Relaxed structures from a DFT study of the Σ33 (714)[11-2] symmetric tilt grain boundary in CsCl-type IrAl

They can include metastable forms and reference structures, such as a clean host or a free molecule. Learned potentials proposed many of the starting structures, and made any amorphous part.

One form of the boundary (68 Al and 68 Ir atoms), relaxed in r2SCAN:
136
Lattice="7.3328 0 0 0 9.9287 0 0 0 26.0507" pbc="T T T"
Ir 6.605 6.739 0.03
Al 0.5 4.498 0.418
Ir 0.497 9.448 0.407
Ir 1.697 2.224 0.773
Al 1.725 7.202 0.813
Ir 2.928 4.933 1.136
Al 2.925 9.89 1.193
Al 4.131 2.639 1.476
Ir 4.175 7.622 1.494
Ir 5.387 0.415 1.811
Al 5.386 5.398 1.88
Ir 6.604 3.11 2.173
Al 6.643 8.066 2.243
Ir 0.519 5.829 2.611
Al 0.526 0.876 2.682
Ir 1.744 8.52 3.03
Al 1.689 3.549 3.098
Ir 2.94 1.323 3.349
Al 2.909 6.281 3.427
Ir 4.163 3.986 3.619
Al 4.185 8.925 3.689
Al 5.458 1.821 4.061
Ir 5.452 6.722 4.08
Al 6.611 4.429 4.312
Ir 6.622 9.415 4.289
Ir 0.464 2.148 4.927
Ir 1.582 4.895 5.304
Al 0.417 7.302 5.435
Ir 3.068 7.61 5.641
Al 1.752 9.874 5.602
Ir 4.318 0.424 5.662
Al 3.052 2.649 5.671
Al 4.164 5.29 5.663
Al 6.959 4.465 6.903
Ir 6.835 9.491 6.887
Al 5.872 1.915 6.967
Ir 5.65 6.74 7.118
Al 4.408 8.935 7.594
Ir 4.495 3.992 7.659
Al 3.135 6.316 7.868
Ir 3.225 1.427 7.977
Al 1.983 3.619 8.155
Ir 1.97 8.595 8.229
Al 0.812 0.972 8.489
Ir 0.768 5.847 8.646
Al 6.893 8.109 8.949
Ir 6.914 3.135 9.054
Ir 5.689 0.45 9.417
Al 5.654 5.429 9.358
Al 4.436 2.677 9.79
Ir 4.436 7.657 9.756
Al 3.197 0.007 10.057
Ir 3.189 4.979 10.122
Al 1.975 7.254 10.428
Ir 1.976 2.275 10.508
Al 0.754 4.541 10.828
Ir 0.771 9.495 10.84
Al 6.864 1.81 11.228
Ir 6.855 6.794 11.222
Ir 5.634 4.083 11.603
Al 5.645 9.049 11.573
Ir 4.411 1.368 11.979
Al 4.409 6.328 11.961
Al 3.186 3.641 12.319
Ir 3.207 8.598 12.298
Al 1.963 0.931 12.677
Ir 1.957 5.897 12.678
Al 0.745 8.17 13.022
Ir 0.727 3.189 13.056
Ir 6.836 0.481 13.432
Al 6.833 5.431 13.443
Al 5.607 2.727 13.838
Ir 5.636 7.705 13.798
Al 4.408 0.039 14.219
Ir 4.405 4.996 14.161
Ir 3.158 2.306 14.52
Al 3.202 7.29 14.502
Ir 1.945 9.514 14.836
Al 1.947 4.531 14.906
Ir 0.729 6.818 15.199
Al 0.69 1.863 15.269
Ir 6.814 4.1 15.636
Al 6.807 9.053 15.707
Ir 5.588 1.408 16.055
Al 5.644 6.38 16.123
Ir 4.393 8.606 16.374
Al 4.424 3.647 16.452
Ir 3.17 5.943 16.645
Al 3.147 1.004 16.714
Ir 1.881 3.206 17.105
Al 1.874 8.108 17.086
Ir 0.711 0.514 17.314
Al 0.722 5.5 17.337
Ir 6.869 7.781 17.952
Ir 5.75 5.033 18.329
Al 6.916 2.626 18.46
Al 5.581 0.055 18.628
Ir 4.265 2.319 18.666
Al 3.168 4.639 18.688
Al 4.28 7.279 18.696
Ir 3.014 9.504 18.687
Ir 0.498 0.438 19.913
Al 0.374 5.464 19.928
Al 1.461 8.013 19.992
Ir 1.683 3.189 20.144
Al 2.924 0.994 20.619
Ir 2.838 5.936 20.685
Al 4.198 3.613 20.893
Ir 4.108 8.502 21.002
Al 5.35 6.31 21.18
Ir 5.363 1.334 21.254
Al 6.521 8.957 21.514
Ir 6.565 4.081 21.671
Al 0.44 1.82 21.974
Ir 0.418 6.794 22.08
Al 1.679 4.5 22.383
Ir 1.644 9.478 22.442
Ir 2.897 2.271 22.782
Al 2.897 7.252 22.815
Ir 4.144 4.949 23.148
Al 4.136 9.921 23.082
Al 5.358 2.675 23.454
Ir 5.356 7.654 23.533
Ir 6.562 0.433 23.865
Al 6.578 5.388 23.853
Ir 0.478 3.135 24.248
Al 0.469 8.119 24.254
Al 1.687 0.879 24.599
Ir 1.699 5.846 24.628
Al 2.924 3.601 24.986
Ir 2.922 8.561 25.004
Ir 4.126 1.331 25.323
Al 4.147 6.287 25.345
Ir 5.376 4.031 25.704
Al 5.369 8.998 25.703
Al 6.588 1.759 26.048

One form of the boundary (66 Al and 66 Ir atoms), relaxed in r2SCAN:
132
Lattice="7.3328 0 0 0 9.9287 0 0 0 25.3799" pbc="T T T"
Ir 5.284 9.075 0.016
Ir 6.531 1.837 0.384
Al 6.506 6.813 0.357
Ir 0.416 4.553 0.753
Al 0.422 9.531 0.773
Ir 1.614 7.274 1.113
Al 1.655 2.301 1.155
Ir 2.862 0.023 1.512
Al 2.846 4.987 1.496
Ir 4.093 2.735 1.837
Al 4.054 7.711 1.888
Ir 5.29 5.454 2.134
Al 5.302 0.493 2.257
Al 6.544 3.152 2.577
Ir 6.526 8.164 2.555
Ir 0.483 0.933 2.996
Al 0.44 5.916 2.972
Ir 1.667 3.62 3.344
Al 1.62 8.59 3.483
Ir 2.866 6.302 3.701
Al 2.896 1.32 3.771
Al 4.139 4.126 4.113
Ir 4.091 9.012 4.102
Ir 5.371 1.843 4.369
Al 5.303 6.756 4.353
Ir 6.55 4.541 4.589
Al 6.494 9.542 4.672
Ir 0.287 7.175 5.213
Al 0.465 2.265 5.51
Ir 3.081 2.676 5.812
Al 2.005 4.968 5.903
Al 2.917 7.544 5.865
Ir 1.832 9.852 5.872
Ir 7.034 4.427 6.996
Al 7.039 9.24 7.047
Ir 5.717 1.705 7.142
Al 5.866 6.672 7.156
Al 4.528 4.024 7.395
Ir 4.523 8.919 7.437
Al 3.256 1.227 7.806
Ir 3.36 6.24 7.934
Al 2.065 8.493 8.233
Ir 2.087 3.568 8.334
Al 0.92 5.882 8.571
Ir 0.861 0.823 8.66
Al 6.961 3.028 8.989
Ir 6.952 8.027 9.129
Al 5.706 0.38 9.325
Ir 5.766 5.337 9.442
Ir 4.528 2.621 9.745
Al 4.501 7.62 9.714
Al 3.304 4.887 10.099
Ir 3.281 9.864 10.115
Al 2.076 2.21 10.457
Ir 2.054 7.176 10.518
Ir 0.849 4.46 10.881
Al 0.835 9.444 10.854
Ir 6.955 1.74 11.228
Al 6.932 6.691 11.266
Al 5.723 3.996 11.587
Ir 5.697 8.985 11.626
Al 4.496 1.303 11.955
Ir 4.484 6.273 11.969
Ir 3.292 3.547 12.321
Al 3.269 8.534 12.343
Ir 2.049 0.854 12.706
Al 2.049 5.826 12.687
Al 0.827 3.116 13.047
Ir 0.802 8.091 13.074
Ir 6.916 5.376 13.443
Al 6.911 0.397 13.463
Ir 5.719 2.655 13.803
Al 5.678 7.628 13.845
Al 4.487 4.941 14.186
Ir 4.471 9.905 14.202
Ir 3.239 7.193 14.527
Al 3.279 2.217 14.578
Ir 2.042 4.475 14.824
Al 2.03 9.436 14.947
Ir 0.807 1.764 15.244
Al 0.789 6.777 15.267
Al 6.893 4.012 15.662
Ir 6.849 8.996 15.686
Ir 5.666 6.308 16.034
Al 5.712 1.339 16.173
Ir 4.467 3.627 16.391
Al 4.437 8.608 16.461
Ir 3.242 0.917 16.792
Al 3.193 5.803 16.803
Al 2.03 3.173 17.043
Ir 1.962 8.086 17.059
Ir 0.783 5.388 17.279
Al 0.839 0.387 17.362
Ir 7.046 2.753 17.903
Al 6.868 7.664 18.2
Ir 4.251 7.253 18.502
Ir 5.501 0.077 18.562
Al 4.416 2.385 18.555
Al 5.327 4.961 18.592
Al 0.294 0.688 19.737
Ir 0.298 5.502 19.685
Al 1.467 3.256 19.846
Ir 1.616 8.224 19.832
Ir 2.81 1.01 20.127
Al 2.805 5.904 20.085
Al 4.077 8.701 20.496
Ir 3.972 3.689 20.624
Al 5.268 1.436 20.923
Ir 5.246 6.36 21.024
Al 6.413 4.047 21.261
Ir 6.472 9.106 21.35
Al 0.372 6.901 21.679
Ir 0.381 1.901 21.819
Al 1.627 9.549 22.015
Ir 1.567 4.591 22.132
Al 2.832 2.309 22.404
Ir 2.804 7.307 22.435
Ir 4.051 0.064 22.805
Al 4.029 5.042 22.789
Al 5.257 7.719 23.147
Ir 5.279 2.753 23.208
Al 6.498 0.485 23.544
Ir 6.484 5.469 23.571
Ir 0.378 8.189 23.918
Al 0.401 3.237 23.956
Ir 1.636 0.944 24.316
Al 1.61 5.933 24.277
Al 2.837 8.626 24.645
Ir 2.849 3.656 24.659
Al 4.064 1.394 25.033
Ir 4.041 6.381 25.011
Al 5.284 4.103 25.377

One form of the boundary (66 Al and 66 Ir atoms), relaxed in r2SCAN:
132
Lattice="7.3328 0 0 0 9.9287 0 0 0 25.3861" pbc="T T T"
Al 7.07 1.866 0
Ir 7.071 6.822 0
Ir 0.954 9.531 0.338
Al 0.976 4.605 0.428
Ir 2.185 2.32 0.759
Al 2.184 7.281 0.761
Al 3.402 0.034 1.09
Ir 3.419 5.02 1.14
Ir 4.638 7.712 1.427
Al 4.637 2.778 1.51
Ir 5.868 0.489 1.759
Al 5.861 5.472 1.894
Ir 7.1 3.218 2.223
Al 7.1 8.162 2.219
Al 0.999 0.955 2.601
Ir 0.991 5.921 2.627
Ir 2.205 8.618 2.928
Al 2.2 3.648 3.056
Ir 3.419 1.385 3.265
Al 3.428 6.307 3.353
Al 4.639 9.009 3.624
Ir 4.696 4.082 3.757
Al 5.894 1.798 3.917
Ir 5.894 6.802 4.054
Ir 7.11 9.541 4.281
Al 7.141 4.572 4.485
Ir 0.901 2.285 4.886
Al 0.929 7.247 5.135
Ir 2.169 4.964 5.266
Al 3.379 2.585 5.44
Ir 3.431 7.608 5.445
Al 2.131 9.871 5.352
Ir 4.762 0.436 5.645
Al 6.012 2.55 6.378
Al 5.376 6.033 6.386
Ir 6.412 8.333 6.52
Ir 4.051 4.042 7.267
Al 1.378 3.511 7.425
Al 4.01 8.837 7.43
Ir 2.694 1.281 7.508
Al 2.769 6.209 7.481
Ir 1.546 8.437 7.845
Al 0.292 0.777 8.122
Ir 0.289 5.802 8.165
Ir 6.453 3.07 8.685
Al 6.376 7.96 8.825
Ir 5.224 0.371 9.01
Al 5.222 5.334 9.041
Al 3.97 2.62 9.314
Ir 3.924 7.553 9.518
Al 2.713 9.851 9.698
Ir 2.73 4.884 9.752
Ir 1.517 2.191 10.082
Al 1.476 7.113 10.063
Al 0.306 4.463 10.403
Ir 0.297 9.397 10.469
Al 6.411 1.75 10.825
Ir 6.371 6.673 10.933
Al 5.154 8.977 11.225
Ir 5.164 3.994 11.261
Ir 3.952 1.296 11.56
Al 3.901 6.218 11.637
Al 2.707 3.549 11.924
Ir 2.696 8.518 11.979
Al 1.5 0.87 12.269
Ir 1.467 5.796 12.347
Ir 0.262 3.106 12.693
Al 0.263 8.062 12.693
Ir 6.378 0.397 13.031
Al 6.357 5.324 13.121
Al 5.149 2.648 13.454
Ir 5.148 7.609 13.452
Ir 3.914 4.909 13.833
Al 3.931 9.894 13.783
Ir 2.695 2.217 14.12
Al 2.696 7.151 14.203
Ir 1.465 9.44 14.453
Al 1.472 4.456 14.587
Al 0.233 1.766 14.912
Ir 0.232 6.71 14.916
Ir 6.341 4.008 15.32
Al 6.333 8.974 15.294
Ir 5.128 1.31 15.621
Al 5.133 6.28 15.749
Al 3.905 3.622 16.047
Ir 3.914 8.544 15.958
Al 2.694 0.92 16.317
Ir 2.637 5.846 16.45
Al 1.439 8.13 16.61
Ir 1.439 3.127 16.747
Ir 0.223 0.388 16.974
Al 0.192 5.357 17.178
Ir 6.431 7.643 17.579
Al 6.404 2.682 17.828
Al 5.201 0.058 18.045
Ir 5.164 4.965 17.959
Ir 3.902 2.32 18.138
Al 3.954 7.344 18.133
Ir 2.571 9.492 18.338
Al 1.957 3.895 19.079
Al 1.321 7.378 19.071
Ir 0.921 1.596 19.213
Ir 3.282 5.886 19.96
Al 3.323 1.092 20.123
Al 5.955 6.417 20.118
Al 4.564 3.72 20.174
Ir 4.639 8.647 20.201
Ir 5.787 1.492 20.538
Al 7.041 9.151 20.815
Ir 7.043 4.127 20.858
Ir 0.88 6.858 21.378
Al 0.956 1.969 21.518
Al 2.111 4.595 21.734
Ir 2.109 9.558 21.703
Al 3.363 7.309 22.007
Ir 3.409 2.376 22.211
Al 4.62 0.078 22.391
Ir 4.603 5.045 22.445
Al 5.857 2.815 22.756
Ir 5.816 7.737 22.775
Al 7.027 5.466 23.096
Ir 7.036 0.532 23.162
Al 0.921 8.179 23.519
Ir 0.962 3.255 23.626
Al 2.179 0.951 23.918
Ir 2.169 5.935 23.954
Al 3.432 3.71 24.33
Ir 3.38 8.633 24.253
Al 4.625 6.38 24.617
Ir 4.636 1.411 24.673
Ir 5.865 4.133 25.04
Al 5.833 9.058 24.962

The cleaved cell (68 Al and 68 Ir atoms), relaxed in r2SCAN:
136
Lattice="7.3328 0 0 0 9.9287 0 0 0 39.0507" pbc="T T F"
Al 6.741 4.656 7.062
Ir 6.774 9.428 7.16
Al 5.629 1.738 7.295
Ir 5.627 6.811 7.463
Al 4.345 9.041 7.591
Ir 4.485 4.012 7.771
Al 3.224 6.301 7.895
Ir 3.287 1.37 8.139
Al 2.052 3.609 8.267
Ir 2.026 8.551 8.439
Al 0.852 0.925 8.609
Ir 0.851 5.831 8.74
Ir 6.977 3.119 9.105
Al 6.933 8.077 9.163
Al 5.669 5.415 9.512
Ir 5.705 0.454 9.588
Al 4.47 2.71 9.881
Ir 4.45 7.691 9.937
Al 3.213 0.005 10.206
Ir 3.223 4.982 10.272
Ir 1.988 2.279 10.642
Al 2.005 7.248 10.572
Al 0.779 4.542 10.924
Ir 0.765 9.51 11.018
Al 6.887 1.83 11.342
Ir 6.882 6.783 11.38
Ir 5.668 4.078 11.727
Al 5.653 9.044 11.733
Ir 4.432 1.382 12.104
Al 4.429 6.34 12.091
Al 3.209 3.649 12.444
Ir 3.213 8.611 12.454
Al 1.982 0.943 12.815
Ir 1.976 5.899 12.821
Ir 0.744 3.199 13.19
Al 0.76 8.175 13.17
Ir 6.846 0.496 13.583
Al 6.852 5.433 13.581
Ir 5.651 7.71 13.949
Al 5.625 2.733 13.972
Ir 4.425 5.001 14.295
Al 4.422 0.049 14.353
Al 3.216 7.296 14.64
Ir 3.175 2.317 14.651
Al 1.965 4.539 15.039
Ir 1.959 9.525 14.979
Ir 0.743 6.825 15.341
Al 0.707 1.874 15.403
Ir 6.83 4.109 15.774
Al 6.822 9.066 15.845
Ir 5.601 1.42 16.197
Al 5.658 6.388 16.261
Ir 4.407 8.616 16.516
Al 4.439 3.655 16.588
Ir 3.185 5.95 16.784
Al 3.161 1.011 16.85
Ir 1.9 3.215 17.237
Al 1.889 8.116 17.22
Ir 0.726 0.528 17.451
Al 0.739 5.508 17.479
Ir 6.887 7.794 18.089
Ir 5.765 5.039 18.458
Al 6.92 2.628 18.586
Al 5.583 0.061 18.766
Ir 4.271 2.324 18.804
Al 3.184 4.643 18.826
Al 4.293 7.287 18.835
Ir 3.021 9.509 18.823
Ir 0.497 0.437 20.045
Al 0.373 5.458 20.067
Al 1.463 8.014 20.125
Ir 1.683 3.188 20.274
Al 2.921 0.994 20.754
Ir 2.834 5.934 20.821
Al 4.195 3.612 21.033
Ir 4.104 8.502 21.138
Al 5.345 6.311 21.321
Ir 5.359 1.335 21.392
Al 6.517 8.961 21.654
Ir 6.564 4.084 21.813
Al 0.433 1.82 22.109
Ir 0.412 6.795 22.215
Al 1.673 4.498 22.518
Ir 1.635 9.479 22.573
Ir 2.89 2.272 22.916
Al 2.889 7.249 22.945
Al 4.131 9.925 23.218
Ir 4.138 4.948 23.286
Al 5.356 2.677 23.594
Ir 5.346 7.657 23.668
Ir 6.553 0.44 24.006
Al 6.572 5.394 23.997
Ir 0.471 3.135 24.391
Al 0.452 8.115 24.389
Al 1.676 0.877 24.729
Ir 1.693 5.839 24.765
Al 2.92 3.596 25.118
Ir 2.909 8.561 25.121
Ir 4.124 1.339 25.459
Al 4.145 6.292 25.476
Ir 5.365 4.034 25.849
Al 5.362 9.003 25.845
Al 6.583 1.774 26.218
Ir 6.585 6.738 26.224
Al 0.478 4.48 26.61
Ir 0.471 9.451 26.581
Ir 1.707 2.22 26.953
Al 1.698 7.183 26.967
Ir 2.943 4.922 27.325
Al 2.925 9.89 27.325
Al 4.166 2.67 27.708
Ir 4.155 7.625 27.669
Ir 5.368 0.417 28.02
Al 5.386 5.378 28.122
Ir 6.595 3.114 28.405
Al 6.604 8.087 28.475
Al 0.479 0.844 28.842
Ir 0.495 5.821 28.778
Ir 1.717 8.534 29.11
Al 1.742 3.551 29.172
Ir 2.976 1.294 29.464
Al 2.94 6.257 29.54
Ir 4.25 3.959 29.945
Al 4.202 8.917 29.886
Ir 5.453 6.671 30.307
Al 5.454 1.763 30.438
Ir 6.627 9.391 30.607
Al 6.654 4.448 30.782
Ir 0.558 2.21 30.911
Al 0.491 7.141 31.157
Ir 1.755 4.851 31.281
Al 1.61 9.879 31.462
Ir 2.893 7.649 31.585
Al 2.899 2.58 31.756
Ir 4.038 0.339 31.887
Al 4.012 5.499 31.989
